Crystal record: LiCu2BiS4 (I-42m)

This crystal was derived from Cu3BiS4 (I-42m; itself a constructed crystal) by replacing 33.3% of the Cu by Li in an ordered pattern.

Method
The geometry is from r2SCAN (our DFT code, 500 eV cutoff) under symmetry constraints. Values from PBEsol (our DFT code) and the machine-learned potential PET-MAD-S 1.6 follow a separate relaxation.

Computing times, on virtual CPUs of a shared AMD EPYC server
Method | k-points | One run
r2SCAN (our DFT code) | 9×9×9 | 1.9 min on 1 CPU
PBEsol (our DFT code) | 9×9×9 | 78 s on 1 CPU
TM (VASP) | 9×9×9 | not given
r2SCAN+SOC (our DFT code) | 9×9×9 | 2.3 min on 2 CPUs
HSE06 (our DFT code) | 9×9×9 | 65 s on 16 CPUs
PET-MAD-S 1.6 | n/a | under 1 s on 1 CPU
One run is the wall time to compute the 8-atom cell from scratch, at fixed geometry with those k-points, plus any analysis of its bands, orbitals and charges, which differs between methods.

The formation energy's elemental references include the S8 molecule. The density of states is a broadened average over interpolated bands, and can be 20% or more from the value at the Fermi level itself.

Structure
The crystal is tetragonal (I-42m). Its primitive cell in JSON:
{"lattice_angstrom": [[-2.7519, 2.7519, 5.5198], [2.7519, -2.7519, 5.5198], [2.7519, 2.7519, -5.5198]], "species": ["S", "S", "S", "S", "Li", "Cu", "Cu", "Bi"], "fractional": [[0.1212, 0.5941, 0.0], [0.4059, 0.4059, 0.5271], [0.5941, 0.1212, 0.0], [0.8788, 0.8788, 0.4729], [0.5, 0.5, 0.0], [0.25, 0.75, 0.5], [0.75, 0.25, 0.5], [0.0, 0.0, 0.0]]}

Properties
Property | Method and value
Formation energy (eV/atom) | r2SCAN gives −0.490, PBEsol gives −0.408, PET-MAD-S 1.6 gives −0.499
Volume per atom (Å³) | r2SCAN gives 20.90, PBEsol gives 20.37, PET-MAD-S 1.6 gives 20.99
Bulk modulus (GPa) | PBEsol gives 55, PET-MAD-S 1.6 gives 53
Density of states within 0.4 eV of E_F (states/eV per atom) | r2SCAN gives 0.52, PBEsol gives 0.53

It has no band gap in r2SCAN, and the states at the Fermi level are mainly S p and Cu d.

Stability
At 0 K, r2SCAN finds no imaginary vibration at the zone centre. Its r2SCAN energy of mixing from Cu3BiS4 and Li3BiS4 in the I-42m structure is +10 meV/atom.